Relaxed structures from a DFT study of In on P's site at the P core of the perfect 60° dislocation in InP (F-43m)

They can include metastable forms and reference structures, such as a clean host or a free molecule. Learned potentials proposed many of the starting structures, and made any amorphous part.

The defect in the perfect supercell (In289P287, charge +2), relaxed in r2SCAN:
576
Lattice="21.7031 -20.4618 0 21.7031 20.4618 0 0 0 16.707" pbc="T T T"
P 21.714 -17.893 0.006
In 24.127 -17.045 0.003
P 16.881 -14.49 0.004
P 24.116 -14.489 0
In 19.294 -13.637 0.003
In 26.526 -13.641 -0.001
P 12.058 -11.086 0.002
P 19.288 -11.082 0
In 14.468 -10.23 0.001
In 21.698 -10.23 -0.002
In 28.926 -10.235 0.001
P 14.466 -7.674 0.001
In 9.649 -6.821 0.003
In 31.334 -6.845 0.027
P 9.649 -4.263 0.003
In 4.842 -3.408 0.006
In 12.059 -3.41 -0.001
P 4.832 -0.85 0.005
P 12.058 -0.851 -0.002
P 41.024 -0.84 0.017
In 0.032 0.017 0.012
In 7.243 0.001 0.002
In 36.227 0.018 0.016
P 7.238 2.56 0
P 36.177 2.564 0.003
In 38.593 3.421 0.009
P 24.115 5.969 -0.001
In 19.298 6.815 0
In 33.761 6.822 0.001
P 19.301 9.375 0.007
P 26.529 9.379 0.004
In 14.486 10.177 0.017
In 21.716 10.228 0.006
In 28.94 10.233 0.003
P 14.513 12.785 0.045
P 21.718 12.787 0.015
P 28.941 12.789 0.006
In 16.956 13.628 0.022
In 24.132 13.644 0.011
P 24.132 16.201 0.013
In 19.448 17.075 0.067
P 38.767 -4.285 0.16
In 33.588 -3.267 0.372
In 20.508 -17.043 2.095
P 20.499 -14.489 2.091
P 27.731 -14.493 2.087
In 15.677 -13.636 2.093
In 22.91 -13.639 2.089
P 15.673 -11.082 2.09
P 22.905 -11.082 2.086
P 30.137 -11.086 2.084
In 10.853 -10.231 2.09
In 18.084 -10.229 2.089
In 25.313 -10.232 2.086
P 10.852 -7.675 2.091
P 18.081 -7.672 2.087
P 25.312 -7.673 2.08
P 32.546 -7.687 2.097
In 34.945 -6.853 2.12
In 13.262 -6.821 2.089
In 20.489 -6.819 2.084
In 27.718 -6.827 2.083
P 6.038 -4.262 2.097
P 13.26 -4.263 2.087
P 20.487 -4.262 2.082
P 27.715 -4.268 2.065
P 35.026 -4.284 2.142
In 8.449 -3.41 2.092
In 15.669 -3.41 2.084
In 22.892 -3.407 2.078
In 30.106 -3.398 2.09
In 37.446 -3.381 2.148
P 8.445 -0.852 2.091
P 15.672 -0.851 2.084
P 22.9 -0.85 2.079
P 1.224 -0.848 2.101
P 30.142 -0.848 2.066
P 37.399 -0.839 2.11
In 3.635 0.006 2.096
In 10.855 -0.001 2.087
In 18.081 0.001 2.081
In 25.306 0.007 2.076
In 32.538 0.033 2.105
In 39.821 0.014 2.106
P 3.624 2.562 2.092
P 10.853 2.559 2.087
P 18.084 2.561 2.083
P 25.316 2.561 2.081
P 32.559 2.575 2.077
P 39.797 2.565 2.096
In 6.035 3.41 2.09
In 13.263 3.406 2.084
In 20.495 3.41 2.083
In 27.723 3.418 2.08
In 34.977 3.42 2.095
P 13.263 5.97 2.085
P 20.499 5.968 2.089
P 27.731 5.971 2.086
P 34.968 5.971 2.09
In 8.437 6.814 2.087
In 15.678 6.804 2.088
In 22.911 6.821 2.088
In 30.141 6.824 2.085
P 15.691 9.371 2.106
P 22.914 9.379 2.095
P 30.145 9.378 2.09
In 10.844 10.208 2.093
In 18.11 10.216 2.103
In 25.326 10.232 2.093
P 18.112 12.773 2.121
P 25.328 12.789 2.099
In 20.529 13.636 2.11
In 27.741 13.643 2.095
In 22.974 17.059 2.123
P 20.575 16.192 2.157
P 31.35 -4.264 4.148
P 21.708 -17.902 4.182
In 24.121 -17.049 4.18
P 16.881 -14.491 4.18
P 24.114 -14.492 4.177
In 19.293 -13.637 4.18
In 26.524 -13.643 4.176
P 12.058 -11.084 4.179
P 19.289 -11.082 4.177
P 26.521 -11.084 4.173
In 14.468 -10.229 4.179
In 21.698 -10.23 4.175
In 28.929 -10.236 4.175
P 14.466 -7.673 4.177
P 21.696 -7.673 4.171
P 28.928 -7.675 4.169
In 9.65 -6.821 4.181
In 16.875 -6.82 4.175
In 24.103 -6.82 4.169
In 31.331 -6.825 4.183
P 9.65 -4.264 4.181
P 16.871 -4.262 4.172
P 24.104 -4.262 4.161
P 38.609 -4.267 4.231
In 4.851 -3.408 4.194
In 12.059 -3.411 4.177
In 19.277 -3.408 4.167
In 26.508 -3.404 4.16
In 33.75 -3.395 4.223
P 4.833 -0.851 4.184
P 12.058 -0.852 4.176
P 41.009 -0.85 4.194
P 19.285 -0.85 4.17
P 26.52 -0.85 4.159
P 33.768 -0.846 4.166
In 0.018 0.005 4.187
In 7.244 0.001 4.18
In 14.468 -0.001 4.173
In 21.693 0.004 4.167
In 28.924 0.009 4.163
In 36.182 0.015 4.195
P 7.238 2.559 4.178
P 14.468 2.559 4.173
P 21.699 2.561 4.171
P 28.935 2.561 4.164
P 36.177 2.564 4.184
In 9.648 3.407 4.176
In 16.879 3.406 4.173
In 24.108 3.415 4.169
In 31.342 3.419 4.175
In 38.592 3.418 4.185
P 9.646 5.967 4.174
P 16.883 5.967 4.178
P 24.114 5.971 4.176
P 31.35 5.971 4.173
In 12.056 6.811 4.176
In 19.297 6.813 4.18
In 26.525 6.825 4.174
In 33.762 6.824 4.179
P 12.059 9.374 4.176
P 19.302 9.372 4.192
P 26.529 9.38 4.18
In 14.468 10.22 4.186
In 21.716 10.226 4.188
In 28.941 10.232 4.179
P 14.482 12.782 4.185
P 21.718 12.783 4.199
P 28.942 12.788 4.183
In 16.898 13.638 4.197
In 24.131 13.64 4.191
P 24.147 16.196 4.211
In 19.322 17.058 4.21
P 27.716 -4.263 6.241
In 22.882 -3.407 6.242
In 30.118 -3.402 6.232
P 30.137 -0.849 6.244
In 25.306 0.007 6.247
In 20.503 -17.048 6.27
P 20.497 -14.493 6.267
P 27.73 -14.495 6.263
In 15.676 -13.638 6.269
In 22.908 -13.641 6.265
P 15.672 -11.083 6.267
P 22.903 -11.084 6.263
P 30.138 -11.087 6.26
In 10.854 -10.231 6.269
In 18.082 -10.23 6.265
In 25.312 -10.234 6.26
P 10.854 -7.675 6.269
P 18.079 -7.674 6.263
P 25.308 -7.675 6.256
P 32.552 -7.677 6.258
In 13.264 -6.821 6.266
In 20.487 -6.82 6.259
In 27.712 -6.821 6.254
In 34.961 -6.832 6.266
P 6.044 -4.266 6.28
P 13.262 -4.263 6.265
P 20.479 -4.263 6.252
P 34.983 -4.273 6.265
In 8.453 -3.411 6.272
In 15.671 -3.41 6.262
In 37.393 -3.401 6.304
P 1.214 -0.852 6.276
P 8.445 -0.853 6.268
P 15.672 -0.851 6.262
P 22.9 -0.851 6.251
P 37.384 -0.85 6.277
In 3.627 0.001 6.271
In 10.855 -0.002 6.265
In 18.081 0 6.26
In 32.542 0.015 6.254
In 39.8 0.008 6.277
P 3.62 2.558 6.268
P 10.853 2.557 6.263
P 18.085 2.56 6.262
P 25.316 2.562 6.254
P 32.555 2.565 6.257
P 39.793 2.56 6.272
In 6.031 3.408 6.265
In 13.263 3.405 6.262
In 20.496 3.409 6.262
In 27.723 3.418 6.253
In 34.967 3.419 6.27
P 13.264 5.966 6.262
P 20.5 5.967 6.269
P 27.732 5.972 6.26
P 34.967 5.971 6.268
In 8.436 6.814 6.261
In 15.674 6.814 6.264
In 22.912 6.818 6.267
In 30.142 6.824 6.263
P 15.68 9.376 6.269
P 22.916 9.375 6.275
P 30.146 9.379 6.267
In 10.842 10.223 6.26
In 18.093 10.227 6.275
In 25.328 10.23 6.272
P 18.093 12.787 6.285
P 25.329 12.786 6.279
In 20.51 13.641 6.282
In 27.742 13.64 6.273
P 20.509 16.197 6.298
In 22.924 17.054 6.285
P 26.518 -11.087 8.348
In 21.694 -10.233 8.35
In 28.925 -10.237 8.344
P 21.69 -7.677 8.347
P 28.922 -7.677 8.34
In 24.095 -6.824 8.342
In 31.323 -6.82 8.33
P 24.074 -4.267 8.329
P 31.326 -4.261 8.315
In 19.283 -3.41 8.347
In 26.467 -3.404 8.307
In 33.73 -3.395 8.311
P 19.288 -0.852 8.347
P 26.511 -0.849 8.333
P 33.755 -0.845 8.335
In 21.696 0 8.343
In 28.915 0.017 8.325
P 21.702 2.557 8.348
P 28.931 2.567 8.34
In 24.111 3.411 8.347
In 31.34 3.421 8.342
P 9.644 5.965 8.349
In 12.054 6.812 8.347
P 12.055 9.374 8.345
In 14.462 10.225 8.347
P 21.705 -17.904 8.358
In 24.117 -17.052 8.355
P 16.879 -14.494 8.357
P 24.112 -14.495 8.353
In 19.29 -13.641 8.355
In 26.522 -13.646 8.35
P 12.058 -11.086 8.357
P 19.285 -11.085 8.353
In 14.468 -10.231 8.356
P 14.467 -7.674 8.355
In 9.652 -6.822 8.358
In 16.876 -6.82 8.352
P 9.653 -4.265 8.359
P 16.875 -4.263 8.35
P 38.581 -4.262 8.399
In 4.834 -3.41 8.363
In 12.062 -3.411 8.355
P 4.829 -0.853 8.359
P 12.059 -0.852 8.353
P 41 -0.852 8.365
In 0.009 0.003 8.361
In 7.241 -0.002 8.355
In 14.469 -0.001 8.351
In 36.169 0.009 8.355
P 7.236 2.556 8.353
P 14.469 2.559 8.351
P 36.172 2.56 8.358
In 9.646 3.405 8.351
In 16.88 3.408 8.351
In 38.586 3.414 8.358
P 16.883 5.97 8.352
P 24.117 5.967 8.353
P 31.349 5.973 8.351
In 19.296 6.819 8.356
In 26.527 6.821 8.352
In 33.762 6.821 8.358
P 19.297 9.379 8.361
P 26.531 9.377 8.358
In 21.712 10.229 8.361
In 28.942 10.23 8.357
P 14.472 12.786 8.353
P 21.71 12.786 8.367
P 28.944 12.786 8.36
In 16.885 13.644 8.366
In 24.125 13.64 8.364
P 24.123 16.197 8.37
In 19.298 17.056 8.378
In 30.017 -3.39 10.33
In 20.5 -17.05 10.445
P 20.493 -14.496 10.444
P 27.728 -14.497 10.439
In 15.674 -13.641 10.445
In 22.905 -13.645 10.441
P 15.672 -11.086 10.444
P 22.898 -11.088 10.439
P 30.134 -11.089 10.432
In 10.854 -10.231 10.445
In 18.082 -10.232 10.442
In 25.305 -10.238 10.434
P 10.854 -7.675 10.446
P 18.08 -7.675 10.44
P 25.298 -7.682 10.432
P 32.537 -7.682 10.417
In 13.264 -6.821 10.443
In 20.488 -6.822 10.437
In 27.7 -6.827 10.42
In 34.927 -6.805 10.4
P 6.038 -4.265 10.448
P 13.264 -4.264 10.443
P 20.486 -4.264 10.435
P 27.643 -4.272 10.394
P 34.938 -4.251 10.399
In 8.449 -3.411 10.445
In 15.673 -3.41 10.44
In 22.892 -3.41 10.43
P 1.212 -0.852 10.449
P 8.444 -0.853 10.444
P 15.674 -0.852 10.439
P 22.901 -0.854 10.432
P 30.121 -0.842 10.412
P 37.38 -0.848 10.444
In 3.627 0 10.446
In 10.855 -0.002 10.441
In 18.083 0 10.436
In 25.307 0.002 10.425
In 32.528 0.02 10.406
In 39.799 0.007 10.449
P 3.619 2.557 10.444
P 10.853 2.558 10.439
P 18.086 2.559 10.438
P 25.317 2.558 10.434
P 32.548 2.569 10.433
P 39.789 2.558 10.447
In 6.03 3.406 10.441
In 13.263 3.406 10.438
In 20.497 3.408 10.437
In 27.724 3.416 10.432
In 34.966 3.407 10.447
P 13.263 5.97 10.436
P 20.501 5.967 10.441
P 27.732 5.97 10.44
P 34.967 5.962 10.447
In 8.434 6.811 10.434
In 15.675 6.81 10.44
In 22.913 6.819 10.441
In 30.142 6.823 10.441
P 15.685 9.38 10.429
P 22.915 9.377 10.447
P 30.146 9.377 10.446
In 10.837 10.217 10.424
In 18.1 10.232 10.45
In 25.328 10.23 10.446
P 25.328 12.786 10.45
In 27.741 13.64 10.447
In 37.361 -3.394 10.474
P 18.091 12.793 10.455
In 20.512 13.64 10.454
P 20.505 16.197 10.46
In 22.924 17.055 10.456
P 31.149 -4.28 12.424
In 33.496 -3.425 12.352
P 21.706 -17.903 12.534
In 24.119 -17.053 12.532
P 16.876 -14.501 12.534
P 24.11 -14.496 12.53
In 19.288 -13.644 12.531
In 26.52 -13.649 12.526
P 12.058 -11.086 12.534
P 19.285 -11.087 12.53
P 26.51 -11.092 12.524
In 14.468 -10.231 12.532
In 21.695 -10.234 12.527
In 28.914 -10.246 12.512
P 14.467 -7.675 12.532
P 21.692 -7.677 12.526
P 28.904 -7.689 12.515
In 9.65 -6.821 12.534
In 16.876 -6.821 12.529
In 24.099 -6.823 12.522
In 31.296 -6.827 12.467
P 9.65 -4.264 12.533
P 16.875 -4.264 12.528
P 24.094 -4.266 12.521
In 4.839 -3.409 12.535
In 12.06 -3.41 12.53
In 19.283 -3.41 12.524
In 26.496 -3.407 12.511
P 4.83 -0.852 12.534
P 12.059 -0.852 12.529
P 19.288 -0.852 12.524
P 26.511 -0.853 12.516
P 33.738 -0.866 12.494
P 41.004 -0.848 12.538
In 0.018 0.005 12.538
In 7.242 0 12.531
In 14.469 -0.001 12.527
In 21.696 0 12.521
In 28.912 0.01 12.502
In 36.168 -0.023 12.527
P 36.169 2.534 12.538
P 7.237 2.559 12.53
P 14.47 2.56 12.526
P 21.702 2.558 12.525
P 28.932 2.562 12.521
In 9.648 3.407 12.527
In 16.88 3.407 12.526
In 24.111 3.411 12.522
In 31.341 3.417 12.523
In 38.582 3.406 12.534
P 9.645 5.97 12.525
P 16.884 5.97 12.527
P 24.116 5.968 12.529
P 31.349 5.969 12.531
In 12.056 6.809 12.524
In 19.299 6.815 12.529
In 26.526 6.822 12.529
In 33.761 6.821 12.532
P 12.055 9.383 12.518
P 19.301 9.376 12.534
P 26.53 9.378 12.534
In 14.476 10.19 12.515
In 21.716 10.229 12.536
In 28.941 10.232 12.533
P 14.493 12.805 12.482
P 21.715 12.787 12.54
P 28.942 12.788 12.536
In 24.13 13.64 12.538
P 24.13 16.198 12.538
In 19.322 17.063 12.55
P 38.581 -4.247 12.576
In 16.929 13.659 12.553
In 35.029 -4.174 14.489
In 20.512 -17.043 14.623
P 20.497 -14.489 14.621
P 27.728 -14.494 14.616
In 15.675 -13.641 14.621
In 22.909 -13.64 14.618
P 15.672 -11.086 14.62
P 22.902 -11.083 14.616
P 30.119 -11.088 14.61
In 10.853 -10.231 14.621
In 18.082 -10.231 14.619
In 25.311 -10.234 14.614
P 10.853 -7.675 14.622
P 18.08 -7.675 14.617
P 25.308 -7.675 14.611
P 32.494 -7.674 14.596
In 34.962 -7.265 14.625
In 13.263 -6.821 14.62
In 20.488 -6.821 14.614
In 27.711 -6.822 14.605
P 6.038 -4.263 14.624
P 13.262 -4.263 14.619
P 20.486 -4.264 14.613
P 27.702 -4.265 14.607
In 8.449 -3.41 14.621
In 15.671 -3.41 14.616
In 22.891 -3.409 14.609
In 30.09 -3.384 14.568
P 8.445 -0.851 14.62
P 15.673 -0.851 14.615
P 22.901 -0.852 14.61
P 1.218 -0.849 14.627
P 30.121 -0.841 14.6
P 37.407 -0.849 14.63
In 3.632 0.003 14.623
In 10.855 -0.001 14.617
In 18.082 0 14.612
In 25.307 0.005 14.606
In 32.521 0.007 14.565
In 39.833 0.023 14.631
P 3.622 2.56 14.621
P 10.853 2.56 14.616
P 18.086 2.559 14.614
P 25.316 2.56 14.612
P 32.554 2.556 14.611
P 39.796 2.571 14.626
In 6.034 3.408 14.618
In 13.264 3.407 14.614
In 20.497 3.409 14.613
In 27.723 3.416 14.609
In 34.968 3.411 14.618
P 13.264 5.972 14.614
P 20.5 5.968 14.617
P 27.731 5.97 14.617
P 34.966 5.963 14.621
In 8.437 6.806 14.614
In 15.678 6.811 14.615
In 22.912 6.82 14.617
In 30.141 6.824 14.617
P 15.683 9.385 14.616
P 22.915 9.378 14.624
P 30.145 9.379 14.622
In 10.827 10.179 14.608
In 18.106 10.219 14.624
In 25.328 10.232 14.623
P 18.113 12.782 14.63
P 25.328 12.789 14.627
In 20.532 13.643 14.633
In 27.74 13.642 14.624
P 20.526 16.201 14.634
In 22.942 17.057 14.626
In 37.66 -3.391 14.823
P 26.52 -11.081 16.703
P 21.695 -7.673 16.703
P 28.927 -7.672 16.694
In 16.876 -6.82 16.705
In 24.102 -6.821 16.7
P 16.875 -4.263 16.704
P 24.097 -4.264 16.698
P 31.327 -4.275 16.659
In 19.282 -3.409 16.701
In 26.497 -3.403 16.691
P 19.287 -0.851 16.701
P 26.515 -0.849 16.695
P 33.781 -0.805 16.673
In 14.468 -0.001 16.703
In 21.695 0.002 16.698
In 28.916 0.014 16.693
P 14.469 2.56 16.703
P 21.7 2.559 16.702
P 28.931 2.563 16.699
In 9.649 3.407 16.705
In 16.88 3.408 16.701
In 24.109 3.413 16.7
In 31.339 3.416 16.694
P 9.646 5.971 16.704
P 16.883 5.971 16.704
P 31.349 5.968 16.704
In 12.057 6.81 16.703
In 26.525 6.824 16.705
P 12.058 9.385 16.702
